Relaxed structures from a DFT study of the etch step *Al + *NH2 + HF(g) + H2O(g) → *Al-F + H2O(g) + NH3(g) (HF turning NH2 into NH3, with H2O as the proton's relay) on AlN(10-10), with one NH2 on each top Al and one H on each top N

They can include metastable forms, forms that only their symmetry keeps from distorting, and reference structures, such as a clean host or a free molecule. Many lattices were held, and may come from another functional. Learned potentials proposed many of the starting structures, and made any amorphous part.

A slab (48 Al, 1 F, 39 H, 60 N and 1 O atoms), relaxed in r2SCAN+rVV10 with the first 72 atoms held:
149
Lattice="10.556 0 0 -4.6852 8.7729 0 0 0 30" pbc="T T F"
H 1.182 0.505 6
H 3.919 1.971 6
H 6.657 3.428 6
H -1.161 4.895 6
H 1.577 6.352 6
H 4.315 7.818 6
H 2.739 0.37 6.476
H 5.476 1.83 6.475
H 8.215 3.294 6.476
H 0.396 4.754 6.475
H 3.135 6.218 6.476
H 5.872 7.679 6.476
N 1.778 0.233 6.77
N 4.515 1.695 6.77
N 7.253 3.156 6.771
N -0.566 4.62 6.77
N 2.173 6.081 6.771
N 4.91 7.544 6.77
H 8.093 1.277 7.665
H 0.274 2.738 7.665
H 3.012 4.201 7.665
H 5.75 5.662 7.665
H -2.068 7.125 7.665
H 0.67 8.586 7.665
Al 1.391 0.721 8.49
Al 4.128 2.183 8.49
Al 6.866 3.645 8.49
Al -0.952 5.107 8.49
Al 1.786 6.569 8.49
Al 4.524 8.031 8.49
N 8.298 0.921 8.607
N 0.48 2.384 8.607
N 3.218 3.846 8.607
N 5.956 5.308 8.607
N -1.863 6.77 8.607
N 0.875 8.232 8.607
N 3.023 0.95 9.423
N 5.761 2.412 9.423
N -2.057 3.875 9.423
N 0.681 5.337 9.423
N 3.418 6.799 9.423
N -4.4 8.261 9.423
Al 6.633 0.752 9.457
Al 9.371 2.214 9.457
Al 1.553 3.676 9.457
Al 4.29 5.138 9.457
Al 7.028 6.6 9.457
Al -0.79 8.062 9.457
Al 0.003 0.001 11.213
N 6.924 0.212 11.232
Al 2.741 1.463 11.213
N -0.894 1.674 11.232
Al 5.479 2.925 11.213
N 1.843 3.136 11.232
Al -2.339 4.387 11.213
N 4.581 4.598 11.232
Al 0.398 5.849 11.213
N -3.237 6.06 11.232
Al 3.136 7.311 11.213
N -0.499 7.522 11.232
Al 5.278 0.001 12.131
N 1.648 0.213 12.116
Al 8.016 1.463 12.131
N 4.386 1.676 12.116
Al 0.198 2.925 12.131
N 7.124 3.138 12.116
Al 2.936 4.387 12.131
N -0.694 4.6 12.116
Al 5.673 5.849 12.131
N 2.043 6.062 12.116
Al -2.145 7.311 12.131
N 4.781 7.524 12.116
Al 1.368 0.733 13.903
N 8.294 0.943 13.919
Al 4.11 2.195 13.901
N 0.475 2.406 13.921
Al 6.847 3.655 13.903
N 3.212 3.868 13.917
Al -0.97 5.119 13.904
N 5.95 5.328 13.917
Al 1.768 6.581 13.908
N -1.866 6.792 13.917
Al 4.5 8.043 13.904
N 0.873 8.253 13.919
Al 6.651 0.727 14.824
N 3.018 0.943 14.792
Al -1.171 2.191 14.824
N 5.757 2.402 14.797
Al 1.568 3.656 14.821
N -2.061 3.867 14.799
Al 4.302 5.119 14.816
N 0.675 5.33 14.806
Al -3.515 6.582 14.812
N 3.413 6.796 14.812
Al -0.773 8.041 14.816
N 6.145 8.254 14.8
Al 10.537 0.018 16.575
N 6.93 0.213 16.616
Al 2.732 1.487 16.561
N 9.657 1.671 16.618
Al 5.458 2.945 16.567
N 1.843 3.136 16.611
Al -2.354 4.414 16.568
N 4.572 4.596 16.595
Al 0.396 5.874 16.583
N -3.238 6.066 16.597
Al 3.129 7.331 16.597
N -0.497 7.525 16.607
N 1.658 0.195 17.389
N 4.394 1.65 17.411
N 7.123 3.133 17.408
N -0.682 4.576 17.421
N 2.061 6.038 17.437
N 4.801 7.502 17.447
Al 0.213 2.897 17.537
Al 2.947 4.364 17.549
Al 5.683 5.809 17.526
Al -2.136 7.296 17.515
Al 0.605 8.755 17.545
Al 8.013 1.462 17.552
H 1.474 0.548 18.333
H 4.23 2.036 18.352
H 6.979 3.51 18.354
H -0.873 4.901 18.374
H 1.831 6.404 18.375
H 4.685 7.745 18.44
N 5.959 5.257 19.246
N 8.193 1.216 19.337
N 0.438 2.368 19.3
N 3.212 3.77 19.255
N -1.975 6.92 19.31
N 0.878 8.193 19.261
H 5.419 4.442 19.523
H -0.49 2.049 19.612
H 2.614 3.048 19.637
H -2.573 6.162 19.644
H -1.05 6.803 19.71
H 1.743 8.558 19.656
H 8.618 0.451 19.85
H 0.698 3.122 19.932
H 7.619 1.749 19.979
H 3.437 4.411 20.006
H 5.798 5.953 19.97
H 0.163 8.34 19.964
H 1.188 0.928 20.203
H -2.752 8.228 20.193
F 5.073 7.812 20.484
H 6.006 8.273 20.64
O 1.326 0.08 20.71

A slab (48 Al, 1 F, 39 H, 60 N and 1 O atoms), relaxed in r2SCAN+rVV10 with the first 72 atoms held:
149
Lattice="10.556 0 0 -4.6852 8.7729 0 0 0 30" pbc="T T F"
H 1.182 0.505 6
H 3.919 1.971 6
H 6.657 3.428 6
H -1.161 4.895 6
H 1.577 6.352 6
H 4.315 7.818 6
H 2.739 0.37 6.476
H 5.476 1.83 6.475
H 8.215 3.294 6.476
H 0.396 4.754 6.475
H 3.135 6.218 6.476
H 5.872 7.679 6.476
N 1.778 0.233 6.77
N 4.515 1.695 6.77
N 7.253 3.156 6.771
N -0.566 4.62 6.77
N 2.173 6.081 6.771
N 4.91 7.544 6.77
H 8.093 1.277 7.665
H 0.274 2.738 7.665
H 3.012 4.201 7.665
H 5.75 5.662 7.665
H -2.068 7.125 7.665
H 0.67 8.586 7.665
Al 1.391 0.721 8.49
Al 4.128 2.183 8.49
Al 6.866 3.645 8.49
Al -0.952 5.107 8.49
Al 1.786 6.569 8.49
Al 4.524 8.031 8.49
N 8.298 0.921 8.607
N 0.48 2.384 8.607
N 3.218 3.846 8.607
N 5.956 5.308 8.607
N -1.863 6.77 8.607
N 0.875 8.232 8.607
N 3.023 0.95 9.423
N 5.761 2.412 9.423
N -2.057 3.875 9.423
N 0.681 5.337 9.423
N 3.418 6.799 9.423
N -4.4 8.261 9.423
Al 6.633 0.752 9.457
Al 9.371 2.214 9.457
Al 1.553 3.676 9.457
Al 4.29 5.138 9.457
Al 7.028 6.6 9.457
Al -0.79 8.062 9.457
Al 0.003 0.001 11.213
N 6.924 0.212 11.232
Al 2.741 1.463 11.213
N -0.894 1.674 11.232
Al 5.479 2.925 11.213
N 1.843 3.136 11.232
Al -2.339 4.387 11.213
N 4.581 4.598 11.232
Al 0.398 5.849 11.213
N -3.237 6.06 11.232
Al 3.136 7.311 11.213
N -0.499 7.522 11.232
Al 5.278 0.001 12.131
N 1.648 0.213 12.116
Al 8.016 1.463 12.131
N 4.386 1.676 12.116
Al 0.198 2.925 12.131
N 7.124 3.138 12.116
Al 2.936 4.387 12.131
N -0.694 4.6 12.116
Al 5.673 5.849 12.131
N 2.043 6.062 12.116
Al -2.145 7.311 12.131
N 4.781 7.524 12.116
Al 1.368 0.735 13.904
N 8.294 0.943 13.92
Al 4.109 2.195 13.904
N 0.475 2.408 13.921
Al 6.845 3.653 13.903
N 3.212 3.868 13.918
Al -0.97 5.118 13.903
N 5.949 5.327 13.915
Al 1.771 6.582 13.908
N -1.865 6.793 13.915
Al 4.5 8.042 13.907
N 0.875 8.254 13.917
Al 6.652 0.726 14.828
N 3.015 0.945 14.802
Al 9.387 2.186 14.826
N 5.757 2.401 14.8
Al 1.569 3.655 14.822
N -2.06 3.863 14.795
Al 4.302 5.121 14.819
N 0.675 5.33 14.804
Al 7.036 6.584 14.798
N 3.412 6.796 14.815
Al -0.771 8.048 14.805
N -4.407 8.258 14.801
Al 10.532 0.013 16.586
N 6.925 0.21 16.617
Al 2.727 1.49 16.579
N 9.66 1.673 16.622
Al 5.457 2.94 16.573
N 1.842 3.141 16.615
Al 8.197 4.404 16.558
N 4.579 4.593 16.598
Al 0.402 5.88 16.575
N -3.231 6.059 16.578
Al 3.142 7.336 16.61
N -0.494 7.529 16.595
N 1.657 0.191 17.413
N 4.393 1.648 17.421
N 7.125 3.128 17.41
N -0.693 4.598 17.407
N 2.059 6.04 17.437
Al -2.144 7.307 17.433
N 4.806 7.494 17.436
Al 0.207 2.909 17.536
Al 5.686 5.817 17.521
Al 8.018 1.449 17.569
Al 2.955 4.365 17.55
Al 0.607 8.758 17.55
H 1.489 0.469 18.39
H 4.217 2.053 18.355
H 6.996 3.477 18.364
H -0.844 4.83 18.39
H 1.843 6.371 18.388
H 4.796 7.734 18.465
N 3.255 3.781 19.249
N 8.183 1.161 19.336
N 0.411 2.52 19.318
N 6.079 5.377 19.26
N -1.985 6.906 19.307
N 0.786 8.158 19.277
H -2.648 6.137 19.543
H 5.69 4.52 19.64
H -1.033 6.716 19.625
H 1.708 8.39 19.65
H -0.46 2.105 19.666
H 2.594 3.149 19.684
H 8.733 0.424 19.786
H 0.623 3.301 19.932
H 5.765 6.139 19.875
H -2.324 7.75 19.851
H 7.608 1.628 20.024
H 3.605 4.407 19.962
H 0.133 8.515 19.969
F 5.245 7.903 20.056
H 1.367 1.136 20.252
H -4.016 8.568 20.52
O 1.572 0.24 20.599

A slab (48 Al, 1 F, 39 H, 60 N and 1 O atoms), relaxed in r2SCAN+rVV10 with the first 72 atoms held:
149
Lattice="10.556 0 0 -4.6852 8.7729 0 0 0 30" pbc="T T F"
H 1.182 0.505 6
H 3.919 1.971 6
H 6.657 3.428 6
H -1.161 4.895 6
H 1.577 6.352 6
H 4.315 7.818 6
H 2.739 0.37 6.476
H 5.476 1.83 6.475
H 8.215 3.294 6.476
H 0.396 4.754 6.475
H 3.135 6.218 6.476
H 5.872 7.679 6.476
N 1.778 0.233 6.77
N 4.515 1.695 6.77
N 7.253 3.156 6.771
N -0.566 4.62 6.77
N 2.173 6.081 6.771
N 4.91 7.544 6.77
H 8.093 1.277 7.665
H 0.274 2.738 7.665
H 3.012 4.201 7.665
H 5.75 5.662 7.665
H -2.068 7.125 7.665
H 0.67 8.586 7.665
Al 1.391 0.721 8.49
Al 4.128 2.183 8.49
Al 6.866 3.645 8.49
Al -0.952 5.107 8.49
Al 1.786 6.569 8.49
Al 4.524 8.031 8.49
N 8.298 0.921 8.607
N 0.48 2.384 8.607
N 3.218 3.846 8.607
N 5.956 5.308 8.607
N -1.863 6.77 8.607
N 0.875 8.232 8.607
N 3.023 0.95 9.423
N 5.761 2.412 9.423
N -2.057 3.875 9.423
N 0.681 5.337 9.423
N 3.418 6.799 9.423
N -4.4 8.261 9.423
Al 6.633 0.752 9.457
Al 9.371 2.214 9.457
Al 1.553 3.676 9.457
Al 4.29 5.138 9.457
Al 7.028 6.6 9.457
Al -0.79 8.062 9.457
Al 0.003 0.001 11.213
N 6.924 0.212 11.232
Al 2.741 1.463 11.213
N -0.894 1.674 11.232
Al 5.479 2.925 11.213
N 1.843 3.136 11.232
Al -2.339 4.387 11.213
N 4.581 4.598 11.232
Al 0.398 5.849 11.213
N -3.237 6.06 11.232
Al 3.136 7.311 11.213
N -0.499 7.522 11.232
Al 5.278 0.001 12.131
N 1.648 0.213 12.116
Al 8.016 1.463 12.131
N 4.386 1.676 12.116
Al 0.198 2.925 12.131
N 7.124 3.138 12.116
Al 2.936 4.387 12.131
N -0.694 4.6 12.116
Al 5.673 5.849 12.131
N 2.043 6.062 12.116
Al -2.145 7.311 12.131
N 4.781 7.524 12.116
Al 1.372 0.73 13.902
N 8.294 0.939 13.917
Al 4.109 2.202 13.899
N 0.48 2.406 13.919
Al 6.845 3.658 13.9
N 3.216 3.877 13.922
Al -0.975 5.122 13.901
N 5.953 5.33 13.919
Al 1.762 6.584 13.902
N -1.87 6.791 13.92
Al 4.503 8.038 13.903
N 0.862 8.253 13.925
Al 6.643 0.736 14.813
N 3.021 0.948 14.787
Al -1.167 2.186 14.812
N 5.753 2.412 14.797
Al 1.568 3.666 14.813
N -2.055 3.858 14.787
Al 4.316 5.124 14.843
N 0.667 5.339 14.809
Al 7.045 6.567 14.834
N 3.407 6.791 14.797
Al -0.789 8.039 14.835
N -4.404 8.246 14.8
Al 2.744 1.507 16.546
Al 10.549 0.011 16.567
N 6.922 0.209 16.598
N -0.886 1.663 16.607
Al 5.471 2.982 16.569
N 1.848 3.15 16.598
Al 8.196 4.393 16.552
N 4.594 4.636 16.636
Al 0.364 5.896 16.576
N 7.331 6.034 16.611
Al 3.111 7.325 16.564
N -0.547 7.535 16.647
N 1.673 0.246 17.392
N 4.399 1.68 17.406
N 7.151 3.091 17.398
N -0.686 4.573 17.403
N 2.036 6.051 17.431
N 4.757 7.511 17.417
Al 5.278 0.01 17.507
Al 8.029 1.44 17.524
Al 0.221 2.901 17.505
Al 2.951 4.379 17.533
Al -2.248 7.296 17.627
Al 5.75 5.871 17.71
H 1.47 0.587 18.337
H 4.209 2.056 18.346
H 6.922 3.515 18.319
H -0.843 4.806 18.383
H 1.854 6.389 18.383
H 4.606 7.844 18.37
F -3.737 7.065 18.881
N 5.791 4.845 19.246
N 8.253 1.108 19.315
N 0.36 2.473 19.309
N 3.069 3.755 19.251
N 0.939 8.329 19.271
H 5.113 4.116 19.437
N -1.391 6.955 19.409
H -0.358 7.018 19.48
H 1.911 8.553 19.484
H -0.566 2.156 19.608
H 2.447 3.02 19.56
H 8.842 0.459 19.818
H -1.763 6.114 19.843
H 0.604 3.26 19.905
H 5.093 0.054 19.982
H 7.68 1.596 19.993
H 3.277 4.35 20.042
H -1.756 7.728 19.986
H 6.068 5.274 20.118
H 1.218 1.111 20.25
H -3.644 8.356 20.273
O 1.596 0.283 20.65

A slab (48 Al, 1 F, 39 H, 60 N and 1 O atoms), relaxed in r2SCAN+rVV10 with the first 72 atoms held:
149
Lattice="10.556 0 0 -4.6852 8.7729 0 0 0 30" pbc="T T F"
H 1.182 0.505 6
H 3.919 1.971 6
H 6.657 3.428 6
H -1.161 4.895 6
H 1.577 6.352 6
H 4.315 7.818 6
H 2.739 0.37 6.476
H 5.476 1.83 6.475
H 8.215 3.294 6.476
H 0.396 4.754 6.475
H 3.135 6.218 6.476
H 5.872 7.679 6.476
N 1.778 0.233 6.77
N 4.515 1.695 6.77
N 7.253 3.156 6.771
N -0.566 4.62 6.77
N 2.173 6.081 6.771
N 4.91 7.544 6.77
H 8.093 1.277 7.665
H 0.274 2.738 7.665
H 3.012 4.201 7.665
H 5.75 5.662 7.665
H -2.068 7.125 7.665
H 0.67 8.586 7.665
Al 1.391 0.721 8.49
Al 4.128 2.183 8.49
Al 6.866 3.645 8.49
Al -0.952 5.107 8.49
Al 1.786 6.569 8.49
Al 4.524 8.031 8.49
N 8.298 0.921 8.607
N 0.48 2.384 8.607
N 3.218 3.846 8.607
N 5.956 5.308 8.607
N -1.863 6.77 8.607
N 0.875 8.232 8.607
N 3.023 0.95 9.423
N 5.761 2.412 9.423
N -2.057 3.875 9.423
N 0.681 5.337 9.423
N 3.418 6.799 9.423
N -4.4 8.261 9.423
Al 6.633 0.752 9.457
Al 9.371 2.214 9.457
Al 1.553 3.676 9.457
Al 4.29 5.138 9.457
Al 7.028 6.6 9.457
Al -0.79 8.062 9.457
Al 0.003 0.001 11.213
N 6.924 0.212 11.232
Al 2.741 1.463 11.213
N -0.894 1.674 11.232
Al 5.479 2.925 11.213
N 1.843 3.136 11.232
Al -2.339 4.387 11.213
N 4.581 4.598 11.232
Al 0.398 5.849 11.213
N -3.237 6.06 11.232
Al 3.136 7.311 11.213
N -0.499 7.522 11.232
Al 5.278 0.001 12.131
N 1.648 0.213 12.116
Al 8.016 1.463 12.131
N 4.386 1.676 12.116
Al 0.198 2.925 12.131
N 7.124 3.138 12.116
Al 2.936 4.387 12.131
N -0.694 4.6 12.116
Al 5.673 5.849 12.131
N 2.043 6.062 12.116
Al -2.145 7.311 12.131
N 4.781 7.524 12.116
Al 1.372 0.736 13.904
N 8.294 0.945 13.921
Al 4.106 2.193 13.908
N 0.476 2.406 13.92
Al 6.844 3.656 13.904
N 3.213 3.866 13.919
Al -0.972 5.118 13.903
N 5.951 5.33 13.917
Al 1.763 6.58 13.901
N -1.865 6.792 13.917
Al 4.504 8.045 13.903
N 0.872 8.256 13.917
Al 6.647 0.733 14.821
N 3.013 0.944 14.812
Al -1.168 2.193 14.823
N 5.753 2.406 14.806
Al 1.57 3.651 14.825
N -2.065 3.865 14.799
Al 4.304 5.117 14.816
N 0.675 5.326 14.797
Al -3.513 6.583 14.811
N 3.411 6.791 14.792
Al -0.774 8.045 14.816
N -4.404 8.259 14.8
Al -0.003 0.027 16.574
N 6.927 0.214 16.611
Al 2.725 1.478 16.597
N -0.887 1.678 16.618
Al 5.456 2.941 16.582
N 1.842 3.133 16.616
Al -2.357 4.412 16.568
N 4.58 4.601 16.607
Al 0.39 5.876 16.567
N -3.239 6.066 16.597
Al 3.118 7.331 16.561
N -0.489 7.53 16.596
N 1.653 0.183 17.446
N 4.394 1.647 17.437
N 7.134 3.114 17.42
N -0.692 4.597 17.408
N 2.058 6.041 17.412
N 4.789 7.505 17.39
Al 8.031 1.437 17.538
Al 2.946 4.368 17.545
Al 5.682 5.835 17.514
Al -2.116 7.282 17.526
Al 0.608 8.753 17.548
Al 0.201 2.929 17.553
H 4.599 7.854 18.333
H 1.514 0.415 18.439
H 4.219 2.042 18.375
H 6.97 3.454 18.373
H -0.927 4.928 18.353
H 1.828 6.391 18.353
N -1.811 6.742 19.245
N 8.344 0.956 19.301
N 0.308 2.642 19.337
N 3.261 3.828 19.262
N 5.903 5.49 19.31
N 0.95 8.206 19.256
H -0.834 6.746 19.524
H 9.125 1.548 19.615
H 6.864 5.561 19.645
H 1.882 8.298 19.639
H 2.477 3.311 19.654
H 5.482 4.656 19.706
H 7.572 1.159 19.932
H 0.702 1.86 19.85
H 0.182 3.414 19.979
H 3.532 4.506 19.965
H -2.306 7.256 19.97
H 0.292 8.381 20.005
H 5.245 6.858 20.194
H 4.433 8.294 20.207
F 1.234 0.126 20.484
H -4.351 8.378 20.641
O 5.06 7.708 20.713

A slab (48 Al, 1 F, 39 H, 60 N and 1 O atoms), relaxed in r2SCAN+rVV10 with the first 72 atoms held:
149
Lattice="10.556 0 0 -4.6852 8.7729 0 0 0 30" pbc="T T F"
H 1.182 0.505 6
H 3.919 1.971 6
H 6.657 3.428 6
H -1.161 4.895 6
H 1.577 6.352 6
H 4.315 7.818 6
H 2.739 0.37 6.476
H 5.476 1.83 6.475
H 8.215 3.294 6.476
H 0.396 4.754 6.475
H 3.135 6.218 6.476
H 5.872 7.679 6.476
N 1.778 0.233 6.77
N 4.515 1.695 6.77
N 7.253 3.156 6.771
N -0.566 4.62 6.77
N 2.173 6.081 6.771
N 4.91 7.544 6.77
H 8.093 1.277 7.665
H 0.274 2.738 7.665
H 3.012 4.201 7.665
H 5.75 5.662 7.665
H -2.068 7.125 7.665
H 0.67 8.586 7.665
Al 1.391 0.721 8.49
Al 4.128 2.183 8.49
Al 6.866 3.645 8.49
Al -0.952 5.107 8.49
Al 1.786 6.569 8.49
Al 4.524 8.031 8.49
N 8.298 0.921 8.607
N 0.48 2.384 8.607
N 3.218 3.846 8.607
N 5.956 5.308 8.607
N -1.863 6.77 8.607
N 0.875 8.232 8.607
N 3.023 0.95 9.423
N 5.761 2.412 9.423
N -2.057 3.875 9.423
N 0.681 5.337 9.423
N 3.418 6.799 9.423
N -4.4 8.261 9.423
Al 6.633 0.752 9.457
Al 9.371 2.214 9.457
Al 1.553 3.676 9.457
Al 4.29 5.138 9.457
Al 7.028 6.6 9.457
Al -0.79 8.062 9.457
Al 0.003 0.001 11.213
N 6.924 0.212 11.232
Al 2.741 1.463 11.213
N -0.894 1.674 11.232
Al 5.479 2.925 11.213
N 1.843 3.136 11.232
Al -2.339 4.387 11.213
N 4.581 4.598 11.232
Al 0.398 5.849 11.213
N -3.237 6.06 11.232
Al 3.136 7.311 11.213
N -0.499 7.522 11.232
Al 5.278 0.001 12.131
N 1.648 0.213 12.116
Al 8.016 1.463 12.131
N 4.386 1.676 12.116
Al 0.198 2.925 12.131
N 7.124 3.138 12.116
Al 2.936 4.387 12.131
N -0.694 4.6 12.116
Al 5.673 5.849 12.131
N 2.043 6.062 12.116
Al -2.145 7.311 12.131
N 4.781 7.524 12.116
Al 1.366 0.733 13.904
N 8.296 0.943 13.919
Al 4.106 2.195 13.903
N 0.475 2.406 13.919
Al 6.848 3.658 13.901
N 3.213 3.868 13.921
Al -0.972 5.118 13.903
N 5.949 5.33 13.917
Al 1.768 6.582 13.904
N -1.868 6.791 13.916
Al 4.506 8.044 13.908
N 0.872 8.255 13.917
Al 6.65 0.732 14.816
N 3.011 0.943 14.799
Al -1.168 2.19 14.825
N 5.756 2.406 14.792
Al 1.567 3.653 14.824
N -2.062 3.865 14.798
Al 4.305 5.119 14.821
N 0.677 5.329 14.798
Al 7.04 6.582 14.816
N 3.413 6.794 14.806
Al -0.777 8.044 14.811
N -4.405 8.259 14.812
Al -0.005 0.022 16.597
N 6.926 0.216 16.607
Al 2.719 1.479 16.574
N -0.889 1.676 16.616
Al 5.47 2.95 16.562
N 1.838 3.133 16.618
Al 8.195 4.409 16.568
N 4.581 4.599 16.611
Al 0.385 5.876 16.567
N 7.309 6.059 16.596
Al 3.133 7.338 16.583
N -0.5 7.529 16.596
N 1.668 0.191 17.447
N 4.396 1.657 17.389
N 7.131 3.113 17.412
N -0.695 4.597 17.408
N 2.056 6.039 17.42
N 4.798 7.502 17.437
Al 8.028 1.446 17.547
Al 2.951 4.361 17.537
Al -2.135 7.272 17.526
Al 0.602 8.759 17.514
Al 0.194 2.925 17.552
Al 5.684 5.828 17.55
H 4.212 2.01 18.333
H 1.552 0.435 18.44
H 6.965 3.5 18.353
H -0.837 4.974 18.354
H 1.864 6.364 18.373
H 4.567 7.869 18.374
N -1.857 6.723 19.247
N 8.302 0.88 19.262
N 0.369 2.678 19.337
N 3.174 3.832 19.3
N 5.948 5.233 19.256
N 0.762 8.381 19.31
H -2.388 5.904 19.528
H 2.248 3.509 19.611
H 5.341 4.519 19.639
H 0.161 7.625 19.64
H 9.164 1.248 19.658
H 1.686 8.26 19.71
H 0.797 1.915 19.85
H 3.429 4.587 19.933
H 7.585 1.019 19.964
H -0.198 3.217 19.98
H 6.18 5.873 20.005
H -2.024 7.42 19.969
H 4.676 0.914 20.19
H 3.933 2.389 20.204
F 1.944 0.506 20.481
H 2.879 0.964 20.638
O 4.069 1.541 20.708

A slab (48 Al, 1 F, 39 H, 60 N and 1 O atoms), relaxed in r2SCAN+rVV10 with the first 72 atoms held:
149
Lattice="10.556 0 0 -4.6852 8.7729 0 0 0 30" pbc="T T F"
H 1.182 0.505 6
H 3.919 1.971 6
H 6.657 3.428 6
H -1.161 4.895 6
H 1.577 6.352 6
H 4.315 7.818 6
H 2.739 0.37 6.476
H 5.476 1.83 6.475
H 8.215 3.294 6.476
H 0.396 4.754 6.475
H 3.135 6.218 6.476
H 5.872 7.679 6.476
N 1.778 0.233 6.77
N 4.515 1.695 6.77
N 7.253 3.156 6.771
N -0.566 4.62 6.77
N 2.173 6.081 6.771
N 4.91 7.544 6.77
H 8.093 1.277 7.665
H 0.274 2.738 7.665
H 3.012 4.201 7.665
H 5.75 5.662 7.665
H -2.068 7.125 7.665
H 0.67 8.586 7.665
Al 1.391 0.721 8.49
Al 4.128 2.183 8.49
Al 6.866 3.645 8.49
Al -0.952 5.107 8.49
Al 1.786 6.569 8.49
Al 4.524 8.031 8.49
N 8.298 0.921 8.607
N 0.48 2.384 8.607
N 3.218 3.846 8.607
N 5.956 5.308 8.607
N -1.863 6.77 8.607
N 0.875 8.232 8.607
N 3.023 0.95 9.423
N 5.761 2.412 9.423
N -2.057 3.875 9.423
N 0.681 5.337 9.423
N 3.418 6.799 9.423
N -4.4 8.261 9.423
Al 6.633 0.752 9.457
Al 9.371 2.214 9.457
Al 1.553 3.676 9.457
Al 4.29 5.138 9.457
Al 7.028 6.6 9.457
Al -0.79 8.062 9.457
Al 0.003 0.001 11.213
N 6.924 0.212 11.232
Al 2.741 1.463 11.213
N -0.894 1.674 11.232
Al 5.479 2.925 11.213
N 1.843 3.136 11.232
Al -2.339 4.387 11.213
N 4.581 4.598 11.232
Al 0.398 5.849 11.213
N -3.237 6.06 11.232
Al 3.136 7.311 11.213
N -0.499 7.522 11.232
Al 5.278 0.001 12.131
N 1.648 0.213 12.116
Al 8.016 1.463 12.131
N 4.386 1.676 12.116
Al 0.198 2.925 12.131
N 7.124 3.138 12.116
Al 2.936 4.387 12.131
N -0.694 4.6 12.116
Al 5.673 5.849 12.131
N 2.043 6.062 12.116
Al -2.145 7.311 12.131
N 4.781 7.524 12.116
Al 1.367 0.732 13.905
N 8.297 0.944 13.918
Al 4.105 2.192 13.905
N 0.476 2.406 13.918
Al 6.845 3.658 13.899
N 3.214 3.867 13.919
Al -0.972 5.117 13.904
N 5.95 5.332 13.917
Al 1.767 6.581 13.903
N -1.866 6.792 13.92
Al 4.504 8.044 13.907
N 0.872 8.255 13.919
Al 6.652 0.734 14.816
N 3.012 0.938 14.803
Al -1.166 2.193 14.824
N 5.756 2.406 14.791
Al 1.57 3.652 14.821
N 8.49 3.864 14.796
Al 4.304 5.119 14.82
N 0.678 5.328 14.798
Al -3.516 6.583 14.816
N 3.41 6.794 14.804
Al -0.773 8.041 14.819
N -4.408 8.258 14.811
Al -0.011 0.025 16.592
N 6.933 0.221 16.606
Al 2.72 1.476 16.58
N -0.883 1.684 16.616
Al 5.463 2.951 16.56
N 1.843 3.131 16.61
Al 8.195 4.412 16.565
N 4.584 4.605 16.606
Al 0.39 5.864 16.57
N 7.314 6.065 16.599
Al 3.123 7.333 16.579
N -0.486 7.522 16.612
N 1.657 0.188 17.443
N 4.403 1.646 17.39
N 7.123 3.123 17.417
N -0.702 4.597 17.397
N 2.061 6.022 17.424
N 4.781 7.507 17.434
Al 8.037 1.459 17.539
Al 2.959 4.34 17.546
Al 5.686 5.841 17.54
Al -2.128 7.279 17.527
Al 0.612 8.758 17.521
Al 0.205 2.942 17.555
H 4.195 2.04 18.317
H -0.916 4.964 18.338
H 1.527 0.424 18.437
H 6.912 3.452 18.367
H 1.895 6.359 18.377
H 4.577 7.862 18.379
N -1.825 6.726 19.249
N 8.341 0.96 19.275
N 0.431 2.786 19.34
N 3.331 3.78 19.262
N 5.99 5.365 19.276
N 0.938 8.409 19.308
H 9.279 1.207 19.587
H 6.955 5.331 19.587
H 1.91 8.571 19.57
H 4.122 4.239 19.707
H -1.017 7.131 19.704
H 0.673 7.551 19.776
H 0.85 2.024 19.862
H 2.513 3.797 19.866
H -2.586 6.971 19.878
H 7.726 1.292 20.012
H -0.228 3.254 19.95
H 5.47 5.81 20.025
H 4.519 0.751 20.19
H 3.731 2.162 20.166
F 1.604 0.364 20.496
H 2.561 0.72 20.593
O 3.812 1.299 20.647
